Relaxed point defects in GeInS (P-3m1)

Each is one defect in a periodic cell, named by the atoms that it adds and removes. Nearby atoms may have rearranged, and its site needn't be the most stable one. Unless it was free, the lattice is the bulk crystal's, which may come from another functional.

One In vacancy (Ge18In17S18, charge -1), relaxed in r2SCAN+rVV10:
53
Lattice="-11.7729 0 0 -5.8864 -10.1956 0 -5.8864 3.3985 11.3539" pbc="T T T"
Ge -7.904 -4.375 0.255
Ge -3.883 -4.407 0.266
Ge -11.771 -4.475 0.434
Ge -9.846 -7.853 0.523
Ge -13.679 -7.848 0.546
Ge -5.885 -1.113 0.456
Ge -1.959 -1.077 0.527
Ge -9.841 -1.042 0.552
Ge -5.89 -7.517 0.667
In -15.711 -4.813 2.823
In -7.861 -4.805 2.808
S -5.904 -6.593 2.918
In -11.778 -4.661 3.048
In -9.777 -8.134 3.136
In -5.896 -1.321 3.079
In -13.775 -8.131 3.16
In -13.803 -1.257 3.158
In -9.766 -1.24 3.183
S -13.782 -5.785 4.135
S -9.773 -5.79 4.128
S -15.782 -2.626 4.119
S -7.787 -2.624 4.123
S -11.785 -2.428 4.191
S -13.782 0.94 4.168
S -9.75 0.944 4.225
S -5.884 0.933 4.207
S -17.654 -7.8 7.111
S -11.771 -4.46 7.227
S -13.773 -1.008 7.156
S -9.751 -1.021 7.159
S -5.879 -0.995 7.155
S -13.681 -7.716 7.274
S -9.843 -7.702 7.28
S -15.662 -4.505 7.261
S -7.874 -4.51 7.27
In -11.766 -2.148 8.182
In -13.737 1.276 8.243
In -9.794 1.268 8.226
In -15.722 -2.196 8.277
In -7.801 -2.201 8.282
In -17.652 -5.621 8.379
In -5.872 1.235 8.361
In -13.678 -5.513 8.537
In -9.861 -5.501 8.55
Ge -11.788 -2.047 10.768
Ge -9.787 1.28 10.847
Ge -19.594 -2.231 10.89
Ge -15.734 -2.233 10.883
Ge -13.786 1.324 10.865
Ge -17.66 -5.63 10.983
Ge -17.662 1.212 10.981
Ge -21.641 -5.489 11.219
Ge -13.673 -5.52 11.203

One In vacancy (Ge18In17S18, charge -3), loosely relaxed in r2SCAN+rVV10:
53
Lattice="-11.7729 0 0 -5.8864 -10.1956 0 -5.8864 3.3985 11.3539" pbc="T T T"
Ge -13.726 -7.961 0.409
Ge -9.794 -7.928 0.422
Ge -3.983 -4.556 0.415
Ge -11.8 -4.51 0.398
Ge -7.834 -4.542 0.413
Ge -9.775 -1.109 0.412
Ge -5.877 -1.146 0.388
Ge -1.978 -1.077 0.419
Ge -5.842 -7.943 0.953
In -13.837 -8.05 3.035
In -9.738 -8.04 3.048
In -15.825 -4.67 3.044
In -7.775 -4.651 3.042
In -11.799 -4.579 3.002
In -5.894 -1.198 3.018
In -13.759 -1.078 3.048
In -9.808 -1.09 3.04
S -17.699 -5.824 4.093
S -13.755 -5.741 4.087
S -9.838 -5.727 4.093
S -15.711 -2.36 4.092
S -11.784 -2.318 4.089
S -7.855 -2.349 4.101
S -9.817 1.061 4.144
S -5.902 1.068 4.095
S -13.766 1.071 4.163
S -17.64 -7.854 7.136
S -11.756 -4.467 7.138
S -13.711 -7.828 7.201
S -9.807 -7.839 7.182
S -15.659 -4.454 7.189
S -7.843 -4.462 7.183
S -13.716 -1.083 7.176
S -9.815 -1.074 7.19
S -5.883 -1.053 7.192
In -17.637 -5.608 8.278
In -15.684 -2.199 8.322
In -7.85 -2.208 8.325
In -13.715 1.196 8.264
In -9.802 1.202 8.291
In -5.871 1.208 8.331
In -13.686 -5.575 8.383
In -9.819 -5.587 8.36
In -11.767 -2.242 8.36
Ge -17.638 -5.667 10.891
Ge -19.654 -2.276 10.937
Ge -15.717 -2.251 10.933
Ge -13.733 1.117 10.88
Ge -9.792 1.115 10.908
Ge -17.663 1.174 10.945
Ge -21.67 -5.601 10.975
Ge -13.611 -5.547 11.001
Ge -11.813 -2.438 10.969

One In vacancy (Ge18In17S18, charge -2, atomic moments summing to 0.6 μB), relaxed in r2SCAN+rVV10:
53
Lattice="-11.7729 0 0 -5.8864 -10.1956 0 -5.8864 3.3985 11.3539" pbc="T T T"
Ge -11.779 -4.517 0.402
Ge -7.864 -4.483 0.413
Ge -3.917 -4.49 0.419
Ge -5.89 -1.131 0.427
Ge -13.721 -7.917 0.471
Ge -9.822 -7.911 0.463
Ge -9.805 -1.106 0.466
Ge -1.975 -1.113 0.466
Ge -5.879 -7.846 0.575
In -15.801 -4.686 3.036
In -7.79 -4.679 3.032
In -11.792 -4.607 3.017
In -13.83 -8.059 3.097
In -9.736 -8.056 3.089
In -5.898 -1.223 3.061
In -13.77 -1.119 3.101
In -9.81 -1.122 3.101
S -17.688 -6.038 3.796
S -13.751 -5.735 4.122
S -9.831 -5.736 4.122
S -15.726 -2.409 4.131
S -11.79 -2.353 4.125
S -7.845 -2.405 4.133
S -5.894 1.051 4.128
S -9.804 1.037 4.183
S -13.749 1.051 4.165
S -17.646 -7.846 7.126
S -13.705 -7.82 7.19
S -9.809 -7.818 7.19
S -15.677 -4.478 7.181
S -11.76 -4.459 7.199
S -7.833 -4.482 7.177
S -13.724 -1.073 7.172
S -9.793 -1.069 7.177
S -5.878 -1.041 7.187
In -17.642 -5.619 8.312
In -15.691 -2.208 8.298
In -11.758 -2.199 8.321
In -7.833 -2.215 8.302
In -13.717 1.211 8.262
In -9.8 1.216 8.263
In -5.87 1.219 8.33
In -13.71 -5.581 8.38
In -9.802 -5.576 8.372
Ge -17.662 -5.65 10.93
Ge -19.635 -2.263 10.916
Ge -15.699 -2.256 10.911
Ge -11.781 -2.226 10.933
Ge -17.664 1.172 10.946
Ge -13.754 1.172 10.885
Ge -9.806 1.166 10.888
Ge -21.613 -5.612 11.002
Ge -13.706 -5.614 11.013

One Ge vacancy (Ge17In18S18, charge +2), relaxed in r2SCAN+rVV10:
53
Lattice="-11.7729 0 0 -5.8864 -10.1956 0 -5.8864 3.3985 11.3539" pbc="T T T"
Ge -3.887 -4.444 0.441
Ge -13.752 -7.886 0.465
Ge -9.761 -7.88 0.535
Ge -11.854 -4.609 0.452
Ge -8.021 -4.516 0.504
Ge -9.807 -1.281 0.506
Ge -5.859 -1.111 0.509
Ge -1.872 -1.119 0.538
In -17.922 -8.193 2.48
In -15.745 -4.652 3.04
In -13.821 -7.995 3.072
In -9.936 -7.999 3.149
In -11.859 -4.644 3.078
In -7.95 -4.629 3.12
In -13.819 -1.307 3.147
In -9.849 -1.289 3.125
In -5.942 -1.225 3.125
S -17.741 -6.005 3.804
S -10.065 1.094 3.869
S -13.78 1.04 4.074
S -13.823 -5.767 4.217
S -9.903 -5.739 4.249
S -15.797 -2.44 4.235
S -11.818 -2.408 4.232
S -7.88 -2.393 4.249
S -6.017 1.036 4.236
S -17.594 -7.826 7.117
S -13.74 -1.022 7.107
S -5.844 -1.028 7.137
S -9.731 -0.943 7.118
S -9.784 -7.839 7.155
S -7.75 -4.476 7.157
S -15.528 -4.514 7.344
S -11.705 -4.41 7.274
S -13.649 -7.684 7.359
In -7.807 -2.183 8.212
In -11.718 -2.081 8.153
In -13.68 1.238 8.202
In -17.582 -5.619 8.311
In -9.723 -5.587 8.273
In -15.674 -2.182 8.259
In -5.831 1.2 8.318
In -9.761 1.285 8.302
In -13.55 -5.492 8.629
Ge -19.689 -2.277 10.825
Ge -11.849 -1.757 10.783
Ge -13.623 1.152 10.833
Ge -21.433 -5.857 10.907
Ge -17.603 -5.682 10.927
Ge -15.774 -2.287 10.869
Ge -17.654 1.047 10.927
Ge -9.76 1.245 10.92
Ge -13.391 -5.535 11.341

One Ge vacancy (Ge17In18S18, charge -2), loosely relaxed in r2SCAN+rVV10:
53
Lattice="-11.7729 0 0 -5.8864 -10.1956 0 -5.8864 3.3985 11.3539" pbc="T T T"
Ge -7.551 -8.991 0.001
Ge -13.79 -7.961 0.299
Ge -9.817 -0.977 0.298
Ge -7.73 -4.571 0.422
Ge -3.92 -4.551 0.398
Ge -2.007 -1.175 0.439
Ge -5.922 -1.134 0.427
Ge -9.759 -7.961 0.476
Ge -11.713 -4.524 0.451
In -6.181 -7.871 2.287
In -13.836 -7.929 2.904
In -9.907 -1.112 2.905
In -15.748 -4.555 3.007
In -7.938 -4.511 3.025
In -5.964 -1.161 3.047
In -9.945 -7.962 3.084
In -11.829 -4.549 3.067
In -13.822 -1.191 3.05
S -16.003 -8.929 3.734
S -17.744 -5.805 3.946
S -13.766 1.14 4.006
S -13.796 -5.722 4.15
S -9.875 -5.689 4.201
S -15.792 -2.319 4.207
S -11.807 -2.273 4.153
S -7.972 -2.231 4.152
S -6.059 1.099 4.171
S -9.757 -7.954 7.149
S -17.605 -7.891 7.148
S -7.708 -4.449 7.138
S -5.797 -1.089 7.189
S -13.694 -7.803 7.326
S -15.522 -4.528 7.343
S -11.701 -4.5 7.262
S -13.599 -1.165 7.327
S -9.799 -1.126 7.296
In -9.656 -5.673 8.308
In -17.574 -5.643 8.304
In -7.765 -2.218 8.328
In -13.666 1.156 8.311
In -9.787 1.175 8.332
In -5.837 1.161 8.341
In -15.633 -2.234 8.385
In -13.539 -5.585 8.641
In -11.679 -2.34 8.608
Ge -17.625 -5.667 10.914
Ge -21.867 -5.42 10.87
Ge -19.564 -2.242 10.941
Ge -13.765 1.117 10.922
Ge -9.857 1.115 10.93
Ge -15.633 -2.278 10.994
Ge -17.654 1.14 10.955
Ge -11.659 -2.709 11.283

One Ge vacancy (Ge17In18S18, charge -4), loosely relaxed in r2SCAN+rVV10:
53
Lattice="-11.7729 0 0 -5.8864 -10.1956 0 -5.8864 3.3985 11.3539" pbc="T T T"
Ge -4.109 -4.661 0.343
Ge -1.986 -0.962 0.349
Ge -13.775 -7.994 0.37
Ge -9.735 -7.942 0.378
Ge -7.722 -4.653 0.373
Ge -11.812 -4.476 0.433
Ge -5.872 -1.166 0.354
Ge -9.774 -0.99 0.363
In -17.648 -7.93 2.497
In -13.776 -8.017 2.993
In -9.799 -7.995 2.998
In -15.771 -4.605 2.972
In -11.81 -4.571 3.043
In -7.842 -4.587 2.994
In -5.904 -1.19 2.979
In -13.751 -1.133 2.97
In -9.819 -1.135 2.983
S -13.776 -5.743 4.128
S -9.84 -5.724 4.139
S -15.713 -2.322 4.109
S -11.786 -2.297 4.132
S -7.865 -2.313 4.133
S -13.724 1.102 4.1
S -9.837 1.084 4.128
S -5.894 1.062 4.13
S -17.697 -5.726 4.152
S -17.643 -7.859 7.19
S -9.796 -7.86 7.211
S -13.712 -7.832 7.237
S -11.737 -4.478 7.172
S -15.65 -4.44 7.223
S -7.829 -4.449 7.211
S -13.716 -1.086 7.213
S -9.82 -1.091 7.233
S -5.885 -1.057 7.229
In -17.629 -5.589 8.306
In -13.721 1.171 8.324
In -9.792 1.177 8.334
In -15.675 -2.19 8.368
In -7.856 -2.205 8.372
In -5.87 1.208 8.365
In -13.666 -5.569 8.479
In -9.808 -5.598 8.452
In -11.776 -2.277 8.56
Ge -17.628 -5.662 10.918
Ge -13.759 1.069 10.94
Ge -9.77 1.067 10.95
Ge -19.661 -2.266 10.993
Ge -15.719 -2.227 10.989
Ge -17.665 1.215 10.986
Ge -21.919 -5.395 11.082
Ge -13.355 -5.352 11.125
Ge -11.812 -3.015 11.202

One Ge vacancy (Ge17In18S18, charge +1, atomic moments summing to 0.6 μB), loosely relaxed in r2SCAN+rVV10:
53
Lattice="-11.7729 0 0 -5.8864 -10.1956 0 -5.8864 3.3985 11.3539" pbc="T T T"
Ge -13.715 -7.858 0.449
Ge -7.894 -4.524 0.427
Ge -3.938 -4.514 0.398
Ge -9.803 -7.856 0.521
Ge -11.805 -4.517 0.485
Ge -9.834 -1.181 0.462
Ge -5.891 -1.127 0.499
Ge -1.955 -1.078 0.499
In -17.946 -8.12 2.466
In -15.75 -4.632 3
In -7.946 -4.591 3.037
In -13.824 -7.975 3.054
In -9.962 -7.981 3.138
In -11.853 -4.607 3.104
In -13.836 -1.274 3.108
In -9.87 -1.231 3.076
In -5.952 -1.214 3.114
S -17.757 -5.958 3.834
S -10.074 1.145 3.855
S -13.807 1.069 4.064
S -13.826 -5.746 4.205
S -9.878 -5.71 4.227
S -15.8 -2.419 4.223
S -7.918 -2.357 4.213
S -11.825 -2.348 4.214
S -6.035 1.049 4.236
S -17.592 -7.842 7.119
S -7.73 -4.458 7.145
S -5.823 -1.032 7.147
S -9.76 -7.891 7.157
S -11.701 -4.464 7.215
S -13.697 -1.073 7.185
S -9.742 -1.015 7.175
S -13.683 -7.72 7.362
S -15.524 -4.509 7.353
In -9.709 -5.607 8.213
In -13.653 1.207 8.243
In -17.577 -5.625 8.303
In -15.671 -2.187 8.314
In -11.699 -2.178 8.278
In -7.772 -2.185 8.26
In -9.783 1.238 8.32
In -5.84 1.197 8.324
In -13.536 -5.51 8.618
Ge -21.406 -5.768 10.856
Ge -17.591 -5.698 10.921
Ge -11.788 -2.339 10.92
Ge -19.615 -2.226 10.873
Ge -15.74 -2.235 10.921
Ge -17.688 1.126 10.935
Ge -13.676 1.151 10.864
Ge -9.806 1.185 10.929
Ge -13.413 -5.456 11.345

One Ge vacancy (Ge17In18S18, charge -1, atomic moments summing to 0.6 μB), loosely relaxed in r2SCAN+rVV10:
53
Lattice="-11.7729 0 0 -5.8864 -10.1956 0 -5.8864 3.3985 11.3539" pbc="T T T"
Ge -7.631 -9.019 0.005
Ge -13.718 -7.893 0.372
Ge -7.75 -4.572 0.421
Ge -3.93 -4.519 0.405
Ge -9.826 -1.091 0.369
Ge -9.791 -7.934 0.489
Ge -11.716 -4.525 0.456
Ge -2.02 -1.188 0.474
Ge -5.926 -1.13 0.454
In -6.146 -7.956 2.169
In -13.829 -7.939 2.969
In -15.753 -4.58 3.009
In -7.94 -4.543 3.023
In -9.905 -1.16 2.972
In -9.942 -7.974 3.101
In -11.83 -4.57 3.077
In -13.835 -1.206 3.085
In -5.957 -1.185 3.073
S -16.009 -8.959 3.71
S -17.753 -5.9 3.845
S -13.73 1.152 3.963
S -13.801 -5.72 4.173
S -9.871 -5.7 4.21
S -15.796 -2.353 4.226
S -11.823 -2.301 4.178
S -7.956 -2.277 4.169
S -6.046 1.079 4.194
S -17.616 -7.869 7.135
S -7.723 -4.449 7.148
S -9.761 -7.904 7.169
S -5.814 -1.061 7.187
S -13.698 -7.763 7.343
S -11.724 -4.461 7.259
S -13.609 -1.133 7.294
S -9.795 -1.081 7.273
S -15.521 -4.516 7.357
In -17.575 -5.633 8.307
In -9.702 -5.613 8.251
In -7.78 -2.194 8.313
In -13.665 1.178 8.295
In -9.798 1.21 8.327
In -5.847 1.187 8.334
In -15.636 -2.201 8.358
In -11.682 -2.27 8.572
In -13.543 -5.553 8.656
Ge -17.626 -5.675 10.917
Ge -21.606 -5.588 10.868
Ge -19.58 -2.207 10.926
Ge -17.683 1.132 10.946
Ge -13.74 1.109 10.908
Ge -9.864 1.135 10.927
Ge -15.642 -2.268 10.966
Ge -11.67 -2.611 11.226

One Ge vacancy (Ge17In18S18, charge -3, atomic moments summing to 0.6 μB), loosely relaxed in r2SCAN+rVV10:
53
Lattice="-11.7729 0 0 -5.8864 -10.1956 0 -5.8864 3.3985 11.3539" pbc="T T T"
Ge -13.787 -7.961 0.347
Ge -9.82 -0.981 0.344
Ge -9.714 -7.945 0.425
Ge -7.721 -4.633 0.401
Ge -4.05 -4.626 0.359
Ge -11.774 -4.491 0.447
Ge -5.902 -1.153 0.386
Ge -2.01 -1.021 0.369
In -17.806 -7.903 2.523
In -13.806 -7.979 2.966
In -9.852 -7.986 3.041
In -15.764 -4.579 2.985
In -7.885 -4.558 3.017
In -13.791 -1.157 2.991
In -5.926 -1.18 3.01
In -9.866 -1.121 2.964
In -11.816 -4.558 3.06
S -9.949 1.159 4.006
S -17.711 -5.734 4.112
S -13.786 -5.732 4.135
S -11.807 -2.284 4.142
S -7.915 -2.277 4.139
S -13.766 1.091 4.116
S -5.964 1.079 4.143
S -9.857 -5.714 4.173
S -15.749 -2.321 4.155
S -17.631 -7.871 7.17
S -9.779 -7.896 7.18
S -13.704 -7.833 7.247
S -11.726 -4.482 7.174
S -7.769 -4.45 7.179
S -9.802 -1.103 7.24
S -5.838 -1.072 7.206
S -15.596 -4.477 7.264
S -13.655 -1.116 7.265
In -17.597 -5.615 8.306
In -9.753 -5.617 8.343
In -7.813 -2.206 8.343
In -13.698 1.168 8.321
In -9.789 1.174 8.322
In -5.857 1.188 8.347
In -15.649 -2.21 8.369
In -13.61 -5.591 8.521
In -11.717 -2.306 8.568
Ge -17.616 -5.665 10.921
Ge -21.891 -5.41 10.94
Ge -13.77 1.087 10.938
Ge -9.814 1.082 10.934
Ge -15.685 -2.25 10.987
Ge -19.623 -2.247 10.962
Ge -17.68 1.183 10.967
Ge -13.305 -5.411 11.209
Ge -11.747 -2.961 11.229

One S vacancy (Ge18In18S17, charge -2), relaxed in r2SCAN+rVV10:
53
Lattice="-11.7729 0 0 -5.8864 -10.1956 0 -5.8864 3.3985 11.3539" pbc="T T T"
Ge -9.858 -7.98 0.415
Ge -13.709 -7.936 0.434
Ge -5.888 -7.914 0.425
Ge -11.804 -4.524 0.43
Ge -3.953 -4.458 0.377
Ge -5.954 -1.085 0.436
Ge -2.04 -1.139 0.373
Ge -7.846 -4.491 0.467
Ge -9.837 -1.141 0.467
In -17.673 -7.966 3.032
In -9.83 -8.004 3.04
In -11.809 -4.574 3.044
In -15.725 -4.547 3.002
In -13.79 -1.172 3.003
In -5.953 -1.146 3.038
In -13.757 -7.979 3.061
In -7.863 -4.581 3.081
In -9.855 -1.176 3.087
S -17.653 -5.723 4.2
S -13.781 -5.706 4.165
S -9.848 -5.737 4.168
S -15.753 -2.298 4.154
S -11.841 -2.318 4.178
S -7.889 -2.32 4.219
S -13.724 1.073 4.195
S -9.856 1.096 4.226
S -5.909 1.094 4.228
S -15.487 -4.313 7.14
S -11.623 -4.543 7.229
S -13.734 -1.222 7.189
S -5.844 -1.079 7.249
S -21.399 -7.959 7.295
S -13.783 -7.902 7.268
S -7.692 -4.541 7.255
S -9.792 -1.012 7.258
In -17.311 -5.933 8.002
In -13.307 1.059 8.224
In -10.385 1.467 8.153
In -9.646 -5.685 8.345
In -13.671 -5.616 8.28
In -11.721 -2.25 8.286
In -7.836 -2.234 8.306
In -5.858 1.208 8.31
In -15.665 -2.204 8.415
Ge -17.69 -5.658 10.757
Ge -9.916 1.199 10.801
Ge -13.741 -5.647 10.91
Ge -19.662 -2.265 10.933
Ge -11.797 -2.251 10.917
Ge -13.787 1.142 10.877
Ge -17.694 1.151 10.938
Ge -21.581 -5.666 10.963
Ge -15.7 -2.27 11.011

One S vacancy (Ge18In18S17, charge -4), relaxed in r2SCAN+rVV10:
53
Lattice="-11.7729 0 0 -5.8864 -10.1956 0 -5.8864 3.3985 11.3539" pbc="T T T"
Ge -13.65 -8.042 0.335
Ge -9.918 -8.049 0.303
Ge -11.755 -4.57 0.417
Ge -5.871 -1.18 0.363
Ge -5.915 -7.887 0.473
Ge -7.832 -4.468 0.508
Ge -1.995 -1.174 0.469
Ge -9.76 -1.142 0.457
Ge -3.885 -4.52 0.562
In -9.871 -8.055 2.946
In -13.722 -8.033 2.976
In -11.787 -4.607 3.026
In -5.903 -1.255 2.966
In -17.693 -7.941 3.099
In -7.791 -4.667 3.14
In -13.767 -1.212 3.079
In -9.816 -1.181 3.072
In -15.778 -4.707 3.183
S -9.851 -5.809 4.134
S -13.695 -5.801 4.183
S -15.733 -2.359 4.21
S -11.783 -2.356 4.192
S -7.858 -2.342 4.201
S -5.906 0.991 4.159
S -13.787 1.071 4.201
S -9.828 1.102 4.209
S -17.694 -5.836 4.541
S -13.569 -7.795 7.175
S -9.856 -7.811 7.243
S -7.945 -4.336 7.225
S -15.622 -4.38 7.256
S -11.756 -4.346 7.28
S -13.716 -0.976 7.256
S -5.867 -1.042 7.336
S -9.818 -0.907 7.255
In -17.631 -6.227 7.49
In -13.357 1.51 8.055
In -10.059 1.602 8.155
In -13.722 -5.572 8.311
In -9.792 -5.557 8.324
In -15.604 -2.17 8.373
In -11.75 -2.059 8.359
In -7.923 -2.144 8.362
In -5.851 1.245 8.398
Ge -17.683 -5.819 10.524
Ge -13.75 1.112 10.774
Ge -9.79 1.054 10.829
Ge -13.731 -5.695 10.947
Ge -21.627 -5.658 10.961
Ge -19.644 -2.312 10.982
Ge -15.638 -2.299 10.987
Ge -11.753 -2.204 10.987
Ge -17.648 1.137 11.009

One S vacancy (Ge18In18S17, charge -3, atomic moments summing to 0.6 μB), loosely relaxed in r2SCAN+rVV10:
53
Lattice="-11.7729 0 0 -5.8864 -10.1956 0 -5.8864 3.3985 11.3539" pbc="T T T"
Ge -13.67 -8.01 0.376
Ge -9.911 -8.029 0.355
Ge -11.775 -4.549 0.433
Ge -2.005 -1.154 0.441
Ge -5.916 -1.119 0.408
Ge -5.906 -7.902 0.459
Ge -7.837 -4.479 0.485
Ge -3.916 -4.503 0.473
Ge -9.795 -1.151 0.463
In -13.74 -8.021 3.013
In -9.859 -8.031 2.993
In -11.8 -4.592 3.046
In -5.933 -1.186 3.01
In -17.688 -7.968 3.074
In -15.731 -4.609 3.095
In -7.853 -4.605 3.106
In -13.774 -1.19 3.061
In -9.844 -1.181 3.082
S -13.742 -5.768 4.178
S -9.852 -5.776 4.161
S -15.749 -2.321 4.19
S -11.813 -2.343 4.204
S -7.877 -2.325 4.216
S -5.911 1.048 4.214
S -13.76 1.078 4.214
S -9.845 1.094 4.225
S -17.675 -5.757 4.329
S -13.696 -7.851 7.246
S -7.865 -4.402 7.214
S -15.517 -4.303 7.172
S -13.712 -1.069 7.241
S -9.794 -1.002 7.248
S -9.745 -7.875 7.273
S -11.702 -4.454 7.262
S -5.855 -1.05 7.292
In -17.496 -6.096 7.561
In -13.263 1.339 8.125
In -10.187 1.433 8.182
In -13.718 -5.583 8.309
In -9.724 -5.615 8.339
In -11.745 -2.166 8.322
In -7.862 -2.192 8.346
In -15.629 -2.163 8.398
In -5.848 1.236 8.356
Ge -17.689 -5.752 10.576
Ge -13.76 1.128 10.82
Ge -13.744 -5.672 10.941
Ge -9.849 1.131 10.861
Ge -21.61 -5.666 10.967
Ge -19.644 -2.3 10.968
Ge -15.669 -2.293 11.003
Ge -11.775 -2.233 10.955
Ge -17.67 1.14 10.977

One interstitial In atom (Ge18In19S18, charge +3), relaxed in r2SCAN+rVV10:
55
Lattice="-11.7729 0 0 -5.8864 -10.1956 0 -5.8864 3.3985 11.3539" pbc="T T T"
Ge -5.889 -7.956 0.306
Ge -9.833 -1.133 0.331
Ge -1.933 -1.136 0.332
Ge -13.745 -7.93 0.405
Ge -9.792 -7.947 0.415
Ge -11.764 -4.519 0.41
Ge -7.861 -4.535 0.485
Ge -3.902 -4.526 0.495
Ge -5.879 -1.109 0.513
In -17.673 -7.891 2.871
In -13.807 -1.245 2.898
In -9.764 -1.249 2.897
In -13.692 -7.931 3.064
In -9.865 -7.941 3.066
In -15.7 -4.572 3.117
In -11.785 -4.636 3.059
In -7.871 -4.579 3.11
In -5.895 -1.172 3.132
S -11.783 -2.236 4.121
S -13.646 1.022 4.079
S -9.915 1.023 4.068
S -17.673 -5.757 4.18
S -13.739 -5.721 4.24
S -9.836 -5.725 4.231
S -15.67 -2.301 4.216
S -7.894 -2.307 4.205
S -5.899 1.101 4.228
In -11.779 0.006 5.677
S -13.759 -7.896 7.13
S -9.759 -7.885 7.143
S -15.688 -4.476 7.104
S -7.824 -4.472 7.114
S -5.873 -1.099 7.117
S -17.65 -7.96 7.232
S -11.759 -4.44 7.164
S -13.631 -1.022 7.285
S -9.898 -1.023 7.262
In -13.729 -5.626 8.229
In -9.789 -5.615 8.239
In -5.873 1.173 8.214
In -17.644 -5.555 8.286
In -15.74 -2.266 8.279
In -7.794 -2.255 8.279
In -9.735 1.241 8.446
In -11.756 -2.306 8.471
In -13.783 1.252 8.461
Ge -17.659 1.109 10.833
Ge -21.567 -5.662 10.863
Ge -17.662 -5.678 10.934
Ge -13.754 -5.673 10.85
Ge -15.681 -2.267 10.94
Ge -19.636 -2.25 10.93
Ge -11.767 -2.24 11.037
Ge -13.71 1.135 11.026
Ge -9.835 1.132 11.012

One interstitial In atom (Ge18In19S18, charge -1), loosely relaxed in r2SCAN+rVV10:
55
Lattice="-11.7729 0 0 -5.8864 -10.1956 0 -5.8864 3.3985 11.3539" pbc="T T T"
Ge -5.967 -7.851 0.317
Ge -13.862 -7.845 0.412
Ge -11.826 -4.513 0.414
Ge -7.888 -4.48 0.429
Ge -3.989 -4.503 0.399
Ge -9.823 -1.037 0.397
Ge -5.911 -1.036 0.396
Ge -9.918 -7.918 0.481
Ge -1.985 -1.079 0.464
In -17.709 -7.903 2.891
In -13.515 -8.231 3.003
In -15.658 -4.724 2.987
In -11.819 -4.623 3.033
In -7.847 -4.545 3.042
In -9.852 -1.11 2.998
In -5.743 -1.096 3.009
In -9.854 -8.041 3.118
In -13.756 -1.171 3.096
S -9.97 1.152 4.04
S -13.725 -5.845 4.094
S -17.682 -5.713 4.138
S -9.82 -5.716 4.133
S -15.643 -2.508 4.083
S -11.757 -2.343 4.117
S -7.825 -2.221 4.101
S -13.614 1.118 4.103
S -4.877 0.513 4.704
In -7.518 0.303 5.417
S -15.72 -4.411 7.128
S -11.837 -4.404 7.142
S -7.875 -4.406 7.134
S -13.801 -1.017 7.134
S -9.844 -0.992 7.123
S -17.664 -7.822 7.167
S -9.824 -7.819 7.175
S -13.712 -7.807 7.267
S -5.908 -1.05 7.325
In -9.856 -5.547 8.243
In -11.828 -2.129 8.24
In -17.675 -5.548 8.272
In -13.789 -5.499 8.326
In -7.935 -2.184 8.313
In -13.741 1.227 8.293
In -9.847 1.23 8.342
In -15.668 -2.214 8.355
In -5.829 1.254 8.416
Ge -21.661 -5.584 10.836
Ge -11.841 -2.183 10.844
Ge -17.78 -5.565 10.879
Ge -13.836 -5.619 10.933
Ge -19.694 -2.208 10.881
Ge -13.763 1.187 10.919
Ge -9.836 1.186 10.95
Ge -15.729 -2.25 10.967
Ge -17.677 1.18 10.996

One interstitial In atom (Ge18In19S18, charge -3), loosely relaxed in r2SCAN+rVV10:
55
Lattice="-11.7729 0 0 -5.8864 -10.1956 0 -5.8864 3.3985 11.3539" pbc="T T T"
Ge -13.606 -7.89 0.28
Ge -11.685 -4.474 0.312
Ge -7.764 -4.412 0.346
Ge -9.678 -1.108 0.331
Ge -5.726 -7.847 0.403
Ge -3.835 -4.545 0.385
Ge -1.853 -1.067 0.422
Ge -9.657 -7.871 0.501
Ge -5.764 -1.102 0.548
In -13.668 -7.898 2.85
In -11.77 -4.5 2.926
In -9.733 -1.124 2.931
In -17.844 -8.286 2.995
In -15.746 -4.739 2.98
In -7.779 -4.609 2.951
In -13.81 -1.045 3.037
In -9.772 -7.997 3.148
In -5.798 -1.163 3.163
S -9.599 1.138 3.999
S -17.686 -5.858 4.075
S -13.683 -5.697 4.085
S -9.802 -5.629 4.066
S -15.683 -2.538 4.102
S -7.843 -2.348 4.1
S -11.734 -2.237 4.06
S -6.001 1.158 4.117
S -2.956 0.545 4.724
In -12.048 0.349 5.502
S -10.002 -7.642 6.91
S -15.708 -4.544 7.131
S -13.661 -1.348 7.065
S -5.913 -1.108 7.066
S -9.805 -1.011 7.141
S -13.812 -7.88 7.201
S -11.75 -4.461 7.164
S -7.771 -4.476 7.165
S -17.843 -7.969 7.434
In -9.778 -5.616 8.24
In -7.836 -2.195 8.22
In -5.823 1.184 8.186
In -17.629 -5.649 8.335
In -13.731 -5.606 8.285
In -15.728 -2.229 8.26
In -11.719 -2.232 8.286
In -9.867 1.214 8.392
In -14.591 0.732 8.456
Ge -21.487 -5.623 10.831
Ge -19.528 -2.216 10.816
Ge -17.567 1.206 10.818
Ge -13.546 1.265 10.803
Ge -13.601 -5.587 10.902
Ge -15.604 -2.246 10.885
Ge -11.707 -2.21 10.86
Ge -17.484 -5.648 10.951
Ge -9.715 1.172 11.001
